Relaxed structures from a DFT study of an O vacancy holding one H in amorphous Ga-Zn oxide (Ga:Zn = 1:1)

They can include metastable forms and reference structures, such as a clean host or a free molecule. Learned potentials proposed many of the starting structures, and made any amorphous part.

A periodic cell (Ga36HO89Zn36, charge -1), relaxed in HSE06:
162
Lattice="12.5286 0 0 0 12.5286 0 0 0 12.5286" pbc="T T T"
O 1.478 8.451 0.096
O 8.726 10.195 0.087
O 2.334 2.551 0.198
Ga 11.361 5.842 0.24
Zn 9.217 4.638 0.287
H 10.309 8.123 0.307
Ga 2.925 7.305 0.394
O 4.321 0.495 0.455
O 7.362 1.126 0.492
Ga 11.782 2.872 0.484
O 3.326 5.413 0.546
O 9.905 2.68 0.597
O 4.325 8.531 0.736
O 0.079 4.521 0.893
O 5.361 3.702 1.091
O 12.173 10.262 1.051
Ga 6.856 6.468 1.501
O 12.093 6.928 1.637
Ga 0.464 8.585 1.616
Ga 7.83 9.745 1.608
Zn 9.032 1.318 1.751
Zn 6.262 2.232 1.83
O 7.994 5.064 1.773
Zn 9.952 7.483 1.807
O 7.945 7.888 1.75
O 12.353 1.812 1.857
Zn 12.019 12.115 1.878
O 6.093 10.286 2.09
O 10.061 12.315 2.09
Zn 1.717 2.393 2.217
Ga 4.156 4.718 2.16
O 2.18 7.002 2.249
Ga 4.359 9.64 2.179
Ga 1.025 5.512 2.274
Zn 4.12 0.167 2.418
O 3.215 11.001 2.42
O 5.353 6.292 2.562
O 2.393 4.217 2.726
O 5.942 0.67 2.996
O 7.926 2.461 3.041
O 8.534 10.21 3.24
O 3.059 1.492 3.292
Ga 8.466 4.234 3.346
Zn 11.243 2.644 3.405
O 0.782 9.069 3.404
O 10.262 4.255 3.512
O 0.504 12.155 3.511
O 5.066 3.794 3.654
O 10.305 7.581 3.694
Zn 6.553 11.251 3.718
O 4.049 8.736 3.823
Zn 1.821 10.825 3.77
Ga 9.629 11.732 3.788
O 0.414 5.437 4.047
Ga 5.38 7.476 3.962
Zn 2.156 7.784 4.042
Zn 8.719 8.547 4.333
Ga 7.005 1.446 4.397
Zn 11.627 8.974 4.397
O 10.588 0.979 4.49
O 0.373 2.502 4.484
Ga 3.94 2.524 4.472
Zn 11.067 5.87 4.451
O 6.809 8.299 4.63
O 7.993 12.369 4.635
O 7.593 5.179 4.674
Ga 12.444 0.731 4.799
O 10.647 10.591 4.826
Ga 1.229 4.061 4.987
Ga 5.817 4.812 4.978
O 4.736 6.305 5.233
O 5.327 1.698 5.438
O 5.586 11.213 5.437
O 2.945 3.644 5.483
Zn 4.244 9.837 5.586
O 2.474 10.578 5.591
O 7.806 2.383 5.863
O 2.245 7.555 5.982
Zn 9.556 1.614 6.093
O 11.989 8.018 6.09
O 10.486 5.391 6.301
Zn 8.618 5.862 6.271
O 8.986 7.897 6.274
Zn 4.614 0.07 6.359
Zn 7.429 11.731 6.493
O 0.017 12.467 6.485
O 5.585 4.087 6.615
Zn 6.925 8.187 6.559
Zn 10.782 11.332 6.564
Ga 3.824 6.998 6.693
O 2.835 0.506 6.835
O 0.867 4.4 6.792
Ga 6.364 2.416 7.029
O 4.787 8.53 7.037
Ga 1.628 11.479 6.964
O 10.943 2.517 7.065
O 9.269 12.447 7.146
Ga 11.596 4.215 7.169
Ga 10.538 8.127 7.195
Ga 0.962 8.241 7.162
Zn 2.849 4.043 7.359
O 7.067 6.362 7.423
O 7.173 9.955 7.477
O 6.31 0.588 7.627
O 0.624 10.002 7.618
Zn 11.991 1.218 7.938
O 10.325 9.93 7.907
O 3.836 5.713 8.024
Ga 5.781 5.143 8.153
O 3.773 2.646 8.389
Ga 2.515 1.264 8.521
Zn 5.476 9.414 8.621
Ga 8.625 9.965 8.602
O 6.445 3.323 8.779
O 11.044 7.441 8.777
O 1.348 7.538 8.814
O 1.793 11.964 8.846
O 0.915 2.079 8.938
O 4.828 11.232 8.913
Zn 9.442 0.385 9.049
O 11.724 4.455 9.019
Zn 11.988 10.594 9.08
Zn 7.826 6.881 9.309
Ga 6.362 12.247 9.291
O 11.388 12.466 9.351
O 9.051 5.409 9.479
Zn 2.489 6.25 9.597
O 8.045 11.48 9.595
Zn 8.255 3.688 9.655
Ga 10.775 5.891 9.672
Ga 4.979 2.46 9.779
O 6.125 5.901 9.796
O 8.381 8.637 9.82
Ga 3.265 11.548 9.841
O 9.045 1.973 9.929
Ga 0.446 3.549 9.99
Zn 12.527 8.009 10.175
O 3.383 0.906 10.302
O 1.924 4.526 10.423
O 5.699 8.734 10.422
O 6.05 1.099 10.488
Zn 0.014 0.662 10.707
O 12.018 9.776 10.831
Ga 5.26 7.033 10.925
O 4.624 3.742 11.039
O 11.87 6.38 11.083
O 3.461 7.046 11.061
Zn 7.545 9.878 11.126
O 2.946 10.469 11.198
O 12.169 2.515 11.274
O 7.743 3.863 11.642
O 6.059 11.077 11.602
Zn 8.529 1.996 11.715
Zn 4.609 9.766 11.755
Ga 2.954 4.061 11.895
Zn 1.118 10.373 11.968
Ga 2.737 0.878 12.093
Ga 6.06 4.382 12.052
O 1.153 12.448 12.053
Ga 5.962 0.236 12.202
O 6.162 6.227 12.35
Zn 10.651 9.741 12.386

A periodic cell (Ga36HO89Zn36, charge +1), relaxed in r2SCAN:
162
Lattice="12.5286 0 0 0 12.5286 0 0 0 12.5286" pbc="T T T"
O 8.892 9.947 0.1
Ga 11.233 6.018 0.168
O 2.358 2.611 0.251
Ga 2.862 7.282 0.302
Zn 9.24 4.65 0.377
O 4.389 0.54 0.458
O 7.439 1.155 0.487
Ga 11.803 3.013 0.533
O 3.268 5.426 0.612
O 9.927 2.767 0.657
O 4.226 8.501 0.734
O 12.477 4.771 1.006
O 11.347 7.74 1.011
O 12.321 10.396 1.008
O 5.439 3.72 1.065
Ga 6.814 6.431 1.506
Ga 0.435 8.617 1.541
Ga 7.829 9.724 1.588
O 7.912 7.858 1.707
Zn 9.076 1.35 1.796
Zn 6.276 2.21 1.813
O 8.043 5.11 1.834
O 12.372 1.92 1.88
Zn 12.06 12.195 1.864
Zn 9.732 7.344 2.007
O 1.781 7.091 2.127
O 6.087 10.177 2.147
O 10.097 12.331 2.065
Ga 4.233 4.675 2.156
Ga 4.319 9.604 2.187
Zn 1.737 2.31 2.268
Ga 1.158 5.356 2.319
Zn 4.156 0.135 2.411
O 3.202 10.998 2.399
O 5.318 6.285 2.567
O 2.488 4.157 2.768
O 5.978 0.637 2.963
O 7.94 2.459 3.044
O 8.586 10.187 3.194
O 3.086 1.446 3.309
Zn 11.238 2.649 3.449
Ga 8.478 4.217 3.4
O 0.724 9.113 3.359
O 0.524 12.217 3.506
O 5.11 3.755 3.649
O 10.279 4.27 3.56
Zn 6.545 11.212 3.719
O 10.327 7.519 3.801
O 3.951 8.669 3.812
Zn 1.805 10.852 3.753
Ga 9.648 11.733 3.767
Ga 5.362 7.484 3.969
O 0.457 5.434 4.062
Zn 2.027 7.811 4.063
Ga 7.01 1.422 4.385
Zn 8.74 8.625 4.389
Zn 11.624 8.986 4.405
O 10.585 0.97 4.5
O 0.378 2.509 4.522
Ga 3.938 2.518 4.478
Zn 11.108 5.847 4.543
O 6.795 8.329 4.613
O 7.991 12.331 4.624
O 7.586 5.203 4.68
Ga 12.45 0.735 4.841
O 10.616 10.573 4.843
Ga 5.815 4.804 4.983
Ga 1.231 4.053 5.057
O 4.738 6.296 5.239
O 5.321 1.669 5.424
O 5.558 11.182 5.425
O 2.966 3.659 5.498
Zn 4.204 9.814 5.574
O 2.435 10.542 5.572
O 7.797 2.382 5.849
O 2.204 7.527 6.007
Zn 9.535 1.601 6.099
O 11.997 8.005 6.086
Zn 8.624 5.893 6.215
Zn 4.557 0.042 6.291
O 8.943 7.926 6.26
O 10.475 5.38 6.365
Zn 6.887 8.203 6.546
Zn 7.42 11.71 6.472
O 0.003 12.44 6.512
O 5.581 4.076 6.62
Zn 10.768 11.357 6.565
Ga 3.806 6.989 6.684
O 2.791 0.507 6.772
O 0.872 4.398 6.853
Ga 6.332 2.388 7.006
O 4.788 8.521 7.035
Ga 1.622 11.445 6.973
O 10.945 2.474 7.065
Ga 10.517 8.161 7.149
Ga 11.589 4.169 7.179
Ga 0.933 8.212 7.231
O 9.242 12.449 7.169
Zn 2.88 4.028 7.378
O 7.104 6.34 7.435
O 7.159 9.964 7.489
O 6.303 0.564 7.592
O 0.639 9.983 7.671
O 10.326 9.954 7.893
Zn 11.969 1.179 7.975
O 3.855 5.702 8.028
Ga 5.784 5.117 8.162
O 3.793 2.608 8.354
Ga 2.497 1.257 8.478
Zn 5.465 9.411 8.627
Ga 8.632 9.976 8.598
O 10.92 7.491 8.742
O 6.426 3.282 8.785
O 1.309 7.506 8.895
O 1.859 11.97 8.853
O 0.896 2.053 8.981
O 11.669 4.422 9.033
O 4.882 11.223 9.021
Zn 9.478 0.349 9.072
Zn 11.958 10.523 9.106
Zn 7.776 6.977 9.209
Ga 6.419 12.262 9.244
O 11.41 12.437 9.401
Zn 2.509 6.195 9.534
Zn 8.171 3.509 9.601
Ga 10.932 5.979 9.619
O 8.067 11.469 9.644
O 9.07 5.433 9.738
Ga 4.914 2.365 9.82
O 6.178 5.888 9.802
O 8.399 8.64 9.823
Ga 3.302 11.582 9.893
O 9.17 1.964 9.965
Ga 0.446 3.56 9.996
O 3.427 0.969 10.318
O 1.946 4.512 10.408
O 5.692 8.744 10.436
O 6.108 1.061 10.503
Zn 0.391 8.049 10.57
Zn 0.008 0.728 10.733
H 8.818 5.365 10.679
Ga 5.271 7.034 10.91
O 12.067 9.797 10.875
O 4.633 3.739 11.021
O 3.468 6.969 11.025
O 11.976 6.369 11.065
Zn 7.615 9.86 11.148
O 12.18 2.599 11.337
O 2.986 10.533 11.29
O 7.813 3.916 11.595
Zn 8.635 2.013 11.751
Zn 4.655 9.784 11.806
Ga 2.976 4.092 11.893
O 6.199 10.975 11.882
Ga 6.094 4.376 11.99
Zn 1.146 10.537 11.99
O 1.186 0.033 12.067
Ga 2.791 0.949 12.123
Ga 6.043 0.209 12.226
O 6.156 6.215 12.343
O 1.371 8.35 12.423
Zn 10.785 9.79 12.41

A periodic cell (Ga36HO89Zn36, charge +1), relaxed in HSE06:
162
Lattice="12.5286 0 0 0 12.5286 0 0 0 12.5286" pbc="T T T"
O 8.914 9.981 0.136
O 2.366 2.633 0.213
Ga 11.228 6.054 0.163
Ga 2.909 7.284 0.272
O 4.382 0.55 0.455
O 7.43 1.131 0.513
Ga 11.813 3.047 0.533
Zn 9.237 4.624 0.464
O 3.26 5.444 0.606
O 9.944 2.752 0.669
O 4.226 8.523 0.734
O 12.504 4.819 0.951
O 11.364 7.789 0.981
O 12.369 10.394 1.013
O 5.401 3.695 1.07
Ga 6.801 6.455 1.486
Ga 0.465 8.611 1.552
Ga 7.839 9.736 1.601
O 7.917 7.866 1.698
Zn 9.071 1.337 1.811
Zn 6.28 2.207 1.828
O 7.98 5.105 1.849
O 12.402 1.98 1.881
Zn 12.06 12.169 1.897
Zn 9.742 7.323 1.959
O 1.778 7.109 2.139
O 10.114 12.337 2.105
Zn 1.775 2.337 2.221
Ga 4.242 4.686 2.155
Ga 4.332 9.616 2.186
O 6.097 10.185 2.151
Ga 1.179 5.369 2.293
Zn 4.152 0.145 2.409
O 3.215 11.001 2.413
O 5.303 6.303 2.542
O 2.506 4.174 2.741
O 5.971 0.638 2.993
O 7.933 2.45 3.058
O 8.596 10.199 3.199
O 3.099 1.475 3.293
Ga 8.457 4.211 3.401
O 10.263 4.252 3.421
O 0.715 9.114 3.377
Zn 11.254 2.644 3.454
O 0.539 12.236 3.517
O 5.126 3.78 3.657
O 10.354 7.5 3.746
Zn 6.548 11.221 3.73
O 3.948 8.676 3.803
Zn 1.806 10.856 3.759
Ga 9.66 11.731 3.801
O 0.464 5.393 4.025
Ga 5.341 7.479 3.955
Zn 2.042 7.832 4.061
Zn 8.715 8.592 4.306
Ga 7.018 1.415 4.403
Zn 11.1 5.785 4.433
Zn 11.607 8.948 4.42
O 10.587 0.969 4.521
Ga 3.958 2.534 4.462
O 0.346 2.504 4.579
O 6.764 8.334 4.575
O 8.002 12.329 4.639
O 7.601 5.187 4.695
Ga 12.441 0.727 4.856
O 10.653 10.577 4.855
Ga 5.833 4.813 4.998
Ga 1.232 4.04 5.054
O 4.735 6.294 5.227
O 5.329 1.695 5.433
O 5.57 11.195 5.44
O 2.971 3.663 5.472
Zn 4.219 9.827 5.568
O 2.451 10.561 5.577
O 7.807 2.362 5.869
O 2.213 7.547 6.021
Zn 9.549 1.582 6.135
O 8.941 7.96 6.134
O 10.49 5.257 6.21
Zn 8.683 5.91 6.223
O 11.977 8.013 6.167
Zn 4.587 0.065 6.314
Zn 6.918 8.206 6.51
Zn 7.436 11.701 6.491
O 0.014 12.43 6.523
O 5.59 4.098 6.638
Zn 10.785 11.304 6.6
Ga 3.83 7.009 6.672
O 2.813 0.516 6.799
O 0.886 4.382 6.843
Ga 6.341 2.401 7.01
O 4.803 8.534 7.02
Ga 1.649 11.467 6.973
O 10.929 2.472 7.134
Ga 10.453 8.167 7.125
Ga 11.602 4.161 7.151
Ga 0.956 8.238 7.23
O 9.274 12.408 7.189
Zn 2.931 4.049 7.346
O 7.145 6.359 7.409
O 7.2 9.947 7.497
O 6.314 0.574 7.599
O 0.691 9.995 7.692
Zn 11.996 1.175 7.978
O 3.864 5.74 8.022
O 10.353 9.885 7.968
Ga 5.835 5.162 8.158
O 3.778 2.63 8.371
Ga 2.503 1.271 8.493
O 10.08 7.06 8.479
Zn 5.499 9.422 8.614
Ga 8.634 9.967 8.651
O 6.421 3.273 8.78
O 1.15 7.455 8.896
O 1.864 11.982 8.856
O 0.903 2.06 9.008
O 11.713 4.489 8.998
O 4.888 11.235 9.015
Zn 9.496 0.322 9.095
Zn 12.04 10.576 9.133
Zn 8.027 6.932 9.151
Ga 6.415 12.279 9.253
O 11.431 12.447 9.415
Zn 2.495 6.235 9.508
Zn 8.144 3.435 9.628
Ga 10.814 5.929 9.624
O 8.057 11.482 9.646
Ga 4.921 2.391 9.814
O 6.254 5.901 9.778
O 9.037 5.251 9.906
O 8.36 8.677 9.896
Ga 3.311 11.59 9.885
O 9.152 1.911 10.006
Ga 0.449 3.591 9.976
O 3.438 0.971 10.308
O 1.918 4.565 10.418
O 5.648 8.754 10.416
O 6.095 1.073 10.509
Zn 0.012 0.793 10.737
Zn 0.445 8.065 10.651
H 8.705 5.161 10.816
Ga 5.316 7.027 10.85
O 12.086 9.801 10.881
O 4.631 3.759 11.017
O 11.803 6.506 11.011
O 3.502 6.961 10.993
Zn 7.626 9.907 11.19
O 12.164 2.659 11.326
O 2.974 10.543 11.275
O 7.782 3.868 11.671
Zn 8.64 2.002 11.792
Zn 4.645 9.778 11.778
Ga 2.975 4.125 11.873
O 6.18 10.99 11.881
Ga 6.077 4.372 12.02
Zn 1.151 10.588 11.999
O 1.195 0.072 12.053
Ga 2.804 0.972 12.104
Ga 6.032 0.218 12.226
O 6.136 6.211 12.334
O 1.397 8.316 12.426
Zn 10.81 9.76 12.431

A periodic cell (Ga36HO89Zn36, charge +1), relaxed in r2SCAN:
162
Lattice="12.5286 0 0 0 12.5286 0 0 0 12.5286" pbc="T T T"
Ga 11.168 6.045 0.121
O 8.893 9.952 0.101
Zn 9.173 4.688 0.192
O 2.36 2.595 0.251
Ga 2.862 7.283 0.297
O 4.376 0.535 0.46
O 7.409 1.141 0.484
Ga 11.749 3.012 0.515
O 9.886 2.787 0.621
O 3.249 5.423 0.625
O 4.223 8.494 0.757
O 11.325 7.757 0.994
O 12.311 10.388 1.008
O 5.449 3.753 1.076
O 12.347 4.777 1.106
Ga 6.818 6.457 1.504
Ga 0.431 8.608 1.536
Ga 7.817 9.759 1.587
Zn 9.041 1.353 1.72
O 7.895 7.895 1.718
O 12.37 1.892 1.832
Zn 6.235 2.201 1.792
O 8.11 5.179 1.811
Zn 12.068 12.184 1.845
Zn 9.722 7.43 2.023
O 1.761 7.093 2.146
O 10.102 12.379 2.094
Zn 1.742 2.32 2.236
Ga 4.226 4.691 2.168
Ga 4.315 9.604 2.201
O 6.076 10.188 2.173
Ga 1.13 5.367 2.333
Zn 4.144 0.135 2.411
O 3.196 10.998 2.404
O 5.336 6.291 2.584
H 10.666 4.663 2.711
O 2.461 4.166 2.772
O 5.961 0.649 2.964
O 7.922 2.461 3.035
O 8.593 10.204 3.192
O 3.071 1.448 3.303
Ga 8.381 4.223 3.346
Zn 11.237 2.447 3.396
O 10.27 4.145 3.429
O 0.735 9.128 3.353
O 0.475 12.184 3.534
O 5.1 3.768 3.659
Zn 6.526 11.225 3.734
O 10.358 7.595 3.803
O 3.96 8.672 3.829
Zn 1.814 10.87 3.761
Ga 9.626 11.759 3.781
Ga 5.377 7.491 3.991
O 0.415 5.418 4.076
Zn 2.047 7.84 4.072
Ga 6.992 1.431 4.39
Zn 8.752 8.654 4.431
Zn 11.636 9.121 4.373
O 10.577 0.945 4.548
O 0.358 2.479 4.506
Ga 3.941 2.507 4.475
O 6.813 8.327 4.642
O 7.97 12.342 4.631
O 7.602 5.174 4.697
Ga 12.458 0.711 4.889
Zn 11.393 6.289 4.898
O 10.553 10.59 4.894
Ga 1.209 4.022 5.049
Ga 5.812 4.808 5.006
O 4.729 6.298 5.246
O 5.321 1.668 5.43
O 5.55 11.189 5.441
O 2.943 3.624 5.491
Zn 4.204 9.818 5.599
O 2.427 10.531 5.579
O 7.798 2.386 5.851
O 2.167 7.497 6.01
O 11.97 7.971 6.019
Zn 9.516 1.593 6.148
Zn 4.562 0.054 6.326
O 10.484 5.31 6.305
Zn 8.637 5.851 6.3
O 8.973 7.896 6.301
Zn 7.404 11.697 6.478
O 5.562 4.057 6.627
Zn 6.887 8.164 6.576
Zn 10.761 11.369 6.616
O 0.001 12.427 6.55
Ga 3.78 6.982 6.696
O 2.788 0.474 6.818
O 0.867 4.391 6.837
Ga 6.356 2.395 7.035
O 4.759 8.516 7.041
Ga 1.612 11.407 6.994
O 10.959 2.446 7.071
Ga 11.591 4.143 7.196
Ga 10.524 8.203 7.197
O 9.217 12.437 7.191
Ga 0.893 8.16 7.264
Zn 2.894 4.004 7.366
O 7.058 6.337 7.415
O 7.146 9.945 7.488
O 6.291 0.561 7.598
O 0.547 9.95 7.61
O 10.306 9.954 7.933
Zn 11.97 1.173 8.017
O 3.851 5.68 8.024
Ga 5.789 5.105 8.17
O 3.791 2.593 8.373
Ga 2.504 1.227 8.52
O 11.274 7.453 8.63
Zn 5.455 9.389 8.627
Ga 8.599 9.961 8.614
O 6.462 3.285 8.799
O 1.481 7.593 8.91
O 1.828 11.898 8.869
O 0.907 2.027 9.015
O 11.718 4.426 9.027
O 4.874 11.202 9.025
Zn 9.45 0.363 9.094
Zn 11.974 10.534 9.12
Ga 6.405 12.25 9.245
Zn 7.838 6.867 9.282
O 9.124 5.446 9.389
O 11.386 12.434 9.428
Zn 2.549 6.178 9.549
Zn 8.334 3.717 9.595
Ga 10.861 5.973 9.564
O 8.044 11.452 9.658
Ga 4.971 2.39 9.797
O 6.158 5.865 9.82
O 8.431 8.598 9.816
O 9.099 1.995 9.919
Ga 3.291 11.542 9.899
Ga 0.46 3.564 9.999
O 3.411 0.923 10.313
O 1.948 4.521 10.434
O 5.719 8.756 10.445
O 6.089 1.035 10.512
Zn 0.372 8.015 10.506
Zn 12.524 0.727 10.757
Ga 5.29 7.046 10.909
O 12.074 9.773 10.871
O 4.625 3.719 11.032
O 11.927 6.371 11.028
O 3.492 6.972 11.042
Zn 7.615 9.814 11.149
O 12.19 2.605 11.341
O 2.992 10.521 11.319
O 7.767 3.887 11.586
Zn 8.517 2.006 11.679
Zn 4.661 9.771 11.824
Ga 2.982 4.08 11.904
O 6.214 10.943 11.932
Ga 6.078 4.4 11.97
Zn 1.142 10.506 11.985
O 1.172 0.013 12.083
Ga 2.779 0.929 12.112
Ga 6.019 0.179 12.227
O 6.153 6.231 12.354
O 1.363 8.333 12.424
Zn 10.785 9.759 12.397

A periodic cell (Ga36HO89Zn36, charge +1), relaxed in HSE06:
162
Lattice="12.5286 0 0 0 12.5286 0 0 0 12.5286" pbc="T T T"
O 1.423 8.431 0.013
Ga 11.194 6.05 0.145
O 8.894 9.954 0.107
O 2.365 2.59 0.218
Zn 9.163 4.684 0.206
Ga 2.866 7.311 0.311
O 4.372 0.537 0.447
O 7.395 1.134 0.482
Ga 11.744 3.018 0.528
O 9.886 2.775 0.627
O 3.265 5.441 0.61
O 4.266 8.492 0.755
O 11.341 7.755 1.011
O 12.277 10.401 1.004
O 5.438 3.75 1.077
O 12.353 4.776 1.122
Ga 6.823 6.462 1.491
Ga 0.425 8.643 1.559
Ga 7.849 9.746 1.607
Zn 9.021 1.343 1.724
O 7.915 7.885 1.716
O 12.376 1.91 1.841
Zn 6.238 2.201 1.789
O 8.096 5.175 1.819
Zn 12.046 12.168 1.863
Zn 9.74 7.415 2.039
O 10.089 12.384 2.115
Zn 1.761 2.33 2.198
Ga 4.229 4.707 2.157
O 1.776 7.061 2.181
Ga 4.354 9.61 2.187
O 6.111 10.199 2.165
Zn 4.136 0.15 2.397
Ga 1.128 5.356 2.361
O 3.233 10.992 2.422
O 5.352 6.295 2.579
O 2.475 4.163 2.745
H 10.657 4.647 2.713
O 5.952 0.657 2.973
O 7.911 2.462 3.04
O 8.625 10.184 3.204
O 3.071 1.46 3.294
Ga 8.375 4.218 3.346
Zn 11.254 2.448 3.416
O 10.258 4.13 3.423
O 0.74 9.131 3.365
O 0.479 12.179 3.536
O 5.097 3.784 3.657
Zn 6.513 11.252 3.726
O 10.376 7.583 3.82
O 4.008 8.68 3.814
Zn 1.83 10.876 3.756
Ga 9.625 11.75 3.792
Ga 5.406 7.487 3.985
Zn 2.103 7.846 4.015
O 0.398 5.368 4.09
Ga 6.989 1.432 4.394
Zn 11.643 9.105 4.393
O 0.349 2.455 4.541
Ga 3.938 2.525 4.458
Zn 8.776 8.645 4.455
O 10.576 0.938 4.553
O 6.845 8.297 4.646
O 7.968 12.342 4.624
O 7.609 5.154 4.708
Ga 12.447 0.69 4.889
Zn 11.403 6.277 4.919
O 10.577 10.594 4.894
Ga 5.819 4.804 5.006
Ga 1.193 3.991 5.074
O 4.755 6.302 5.239
O 5.315 1.687 5.423
O 5.548 11.2 5.437
O 2.937 3.631 5.479
Zn 4.213 9.821 5.59
O 2.438 10.546 5.583
O 7.791 2.374 5.855
O 2.218 7.523 5.955
O 11.978 7.96 6.065
Zn 9.514 1.581 6.153
Zn 4.569 0.073 6.326
O 10.492 5.317 6.335
Zn 8.638 5.858 6.304
O 9.004 7.894 6.331
Zn 7.399 11.701 6.477
O 5.562 4.066 6.628
Zn 6.902 8.164 6.578
Zn 10.754 11.359 6.619
O 0.001 12.43 6.556
Ga 3.807 6.986 6.678
O 2.794 0.486 6.83
O 0.861 4.363 6.853
Ga 6.348 2.4 7.028
O 4.765 8.521 7.035
Ga 1.624 11.434 6.986
O 10.941 2.447 7.087
Ga 11.587 4.133 7.207
Ga 0.973 8.216 7.173
Ga 10.546 8.193 7.246
O 9.217 12.427 7.194
Zn 2.912 4.015 7.355
O 7.058 6.342 7.425
O 7.161 9.943 7.481
O 6.288 0.571 7.596
O 0.576 9.966 7.601
Zn 11.984 1.188 8.013
O 3.846 5.701 8.013
O 10.321 9.95 7.95
Ga 5.782 5.117 8.168
O 3.777 2.604 8.381
Ga 2.502 1.236 8.527
Zn 5.464 9.397 8.623
Ga 8.605 9.958 8.612
O 6.438 3.285 8.789
O 11.135 7.442 8.755
O 1.408 7.543 8.813
O 1.829 11.905 8.861
O 0.909 2.03 9.036
O 11.711 4.407 9.035
O 4.875 11.21 9
Zn 9.45 0.352 9.1
Zn 12.013 10.602 9.115
Ga 6.4 12.255 9.241
Zn 7.826 6.86 9.303
O 9.071 5.401 9.416
O 11.391 12.46 9.433
Zn 8.278 3.675 9.607
Ga 10.796 5.889 9.611
Zn 2.523 6.218 9.555
O 8.037 11.451 9.641
Ga 4.961 2.396 9.796
O 6.132 5.866 9.818
O 8.402 8.606 9.813
O 9.073 1.973 9.93
Ga 3.297 11.546 9.878
Ga 0.465 3.571 10.012
Zn 0.092 7.993 10.213
O 3.415 0.92 10.298
O 1.945 4.537 10.434
O 5.707 8.738 10.431
O 6.073 1.038 10.5
Zn 0.007 0.748 10.769
O 12.071 9.752 10.838
Ga 5.27 7.042 10.912
O 4.622 3.716 11.038
O 11.91 6.333 11.03
O 3.473 6.998 11.044
Zn 7.622 9.833 11.154
O 3.014 10.526 11.288
O 12.191 2.621 11.355
O 7.752 3.877 11.605
Zn 8.532 2.013 11.701
Zn 4.664 9.762 11.802
Ga 2.981 4.095 11.9
O 6.202 10.958 11.894
Ga 6.067 4.397 11.98
Zn 1.164 10.441 11.97
Ga 2.78 0.918 12.092
O 1.192 12.514 12.054
Ga 6.011 0.183 12.211
O 6.154 6.227 12.346
Zn 10.791 9.762 12.389
